Relaxed surfaces of AgMg2GaTe4 (I-42m)

Miller indices refer to the conventional cell with roughly a = 6.5 Å, c = 12.6 Å. A slab's termination, or an adsorbate's site, needn't be the most stable one. Unless it was free, the lattice is the bulk crystal's, which may come from another functional.

A (110) slab (3 Ag, 3 Ga, 6 Mg and 12 Te atoms), relaxed in r2SCAN with the first 8 atoms held:
24
Lattice="7.7143 0 0 -2.3429 7.3499 0 0 0 25.8898" pbc="T T F"
Te 6.498 0.889 11.752
Mg 3.857 0 11.862
Mg -1.171 3.675 11.862
Te 1.47 4.563 11.973
Ag 0 0 14.138
Te 2.624 1.038 14.138
Ga 2.686 3.675 14.138
Te 5.179 4.535 14.138
Te 1.568 4.492 6.811
Te 6.614 0.804 7.379
Mg -0.673 3.509 7.89
Mg 1.824 6.925 7.89
Ag 2.412 3.875 9.372
Te 2.498 0.945 9.613
Te 5.23 4.682 9.613
Ga -2.306 7.323 9.587
Te 1.424 4.597 16.248
Mg 3.801 0.036 16.491
Te 6.458 0.918 16.49
Mg 6.491 3.718 16.491
Ag 3.105 3.368 18.066
Ga -1.969 7.077 18.093
Te 2.564 0.781 18.871
Te 5.406 4.67 18.871

A (102) slab (5 Ag, 5 Ga, 10 Mg and 20 Te atoms), relaxed in r2SCAN:
40
Lattice="6.4371 0 0 0 17.914 0 0 0 23.5343" pbc="T T F"
Te 4.939 8.975 6.93
Te 4.73 13.496 6.983
Te 5.022 4.312 7.205
Te 4.745 17.66 7.274
Ag 3.696 6.705 7.791
Mg 3.611 11.109 7.849
Mg 3.578 2.166 7.996
Ga 3.556 15.49 7.985
Mg 6.215 8.784 9.321
Ga 6.327 4.379 9.43
Te 1.432 6.507 9.403
Ag 6.081 13.189 9.415
Te 1.397 2.172 9.599
Te 1.492 11.038 9.605
Te 1.547 15.417 9.578
Mg 6.396 17.722 9.556
Mg 3.101 6.541 11.602
Te 4.837 4.331 11.651
Te 4.627 8.872 11.703
Ag 3.214 2.018 11.767
Ga 2.997 10.975 11.767
Te 4.627 13.078 11.831
Mg 3.101 15.409 11.933
Te 4.837 17.619 11.884
Te 1.397 1.864 13.936
Te 1.492 10.911 13.93
Mg 6.396 4.227 13.978
Te 1.547 6.532 13.956
Ag 6.081 8.76 14.12
Te 1.432 15.443 14.131
Ga 6.327 17.571 14.105
Mg 6.215 13.166 14.213
Mg 3.578 1.87 15.538
Ga 3.556 6.46 15.549
Mg 3.611 10.84 15.685
Ag 3.696 15.245 15.744
Te 4.745 4.29 16.26
Te 5.022 17.637 16.329
Te 4.73 8.453 16.551
Te 4.939 12.975 16.605

A (101) slab (6 Ag, 6 Ga, 12 Mg and 24 Te atoms), relaxed in r2SCAN with the first 26 atoms held:
48
Lattice="7.7143 0 0 -2.3429 11.7002 0 0 0 31.556" pbc="T T F"
Mg 3.857 5.312 11.489
Mg -1.171 11.162 11.489
Te 1.216 4.668 12.111
Te 3.902 10.518 12.111
Ag 5.029 1.233 12.919
Ag 0 7.083 12.919
Te 2.405 0.581 13.726
Te 5.09 6.431 13.726
Mg 1.171 3.004 14.348
Mg 3.857 8.854 14.348
Te 6.244 2.532 15.109
Te 1.216 8.382 15.109
Ga 5.029 4.775 15.778
Ga 0 10.625 15.778
Te 2.535 4.234 16.447
Te 5.221 10.085 16.447
Mg 6.2 0.695 17.208
Mg 1.171 6.545 17.208
Te 3.559 0.051 17.83
Te 6.244 5.901 17.83
Ag 2.343 2.466 18.637
Ag 5.029 8.316 18.637
Te -0.281 1.814 19.445
Te 2.405 7.664 19.445
Mg 6.2 4.237 20.067
Mg 1.171 10.087 20.067
Te 0.059 5.061 7.822
Te 2.55 10.666 7.793
Ag 7.205 0.081 8.271
Mg 4.142 1.241 9.08
Mg -1.114 7.061 9.178
Te 3.853 7.02 9.289
Te 1.407 1.406 9.47
Ga 0.078 3.705 9.946
Ga 2.771 9.267 10.047
Te 5.327 3.013 10.757
Te 0.225 8.872 10.753
Te 3.525 3.819 20.785
Te -1.506 9.691 20.815
Ga 2.214 6.022 21.519
Ga 7.41 0.299 21.606
Te 2.468 11.533 22.085
Te -0.201 5.356 22.266
Mg 5.768 7.462 22.331
Mg 2.894 1.811 22.516
Ag 2.797 9.222 23.27
Te 3.494 6.747 23.709
Te 0.658 1.159 23.789

A (001) slab (3 Ag, 3 Ga, 6 Mg and 12 Te atoms), relaxed in r2SCAN:
24
Lattice="6.4371 0 0 0 6.4371 0 0 0 33.0849" pbc="T T F"
Te 1.861 1.584 8.667
Te 4.576 4.853 8.667
Mg 0 3.219 9.673
Ag 0 0 10.108
Ga 3.219 3.219 10.154
Te 4.801 1.74 11.805
Te 1.636 4.697 11.805
Mg 3.219 0 13.347
Mg 0 3.219 13.51
Te 1.56 1.509 15.035
Te 4.877 4.928 15.035
Ga 0 0 16.542
Ag 3.219 3.219 16.542
Te 4.877 1.509 18.05
Te 1.56 4.928 18.05
Mg 0 3.219 19.575
Mg 3.219 0 19.738
Te 1.636 1.74 21.28
Te 4.801 4.697 21.28
Ga 3.219 3.219 22.931
Ag 0 0 22.977
Mg 0 3.219 23.412
Te 4.576 1.584 24.418
Te 1.861 4.853 24.418
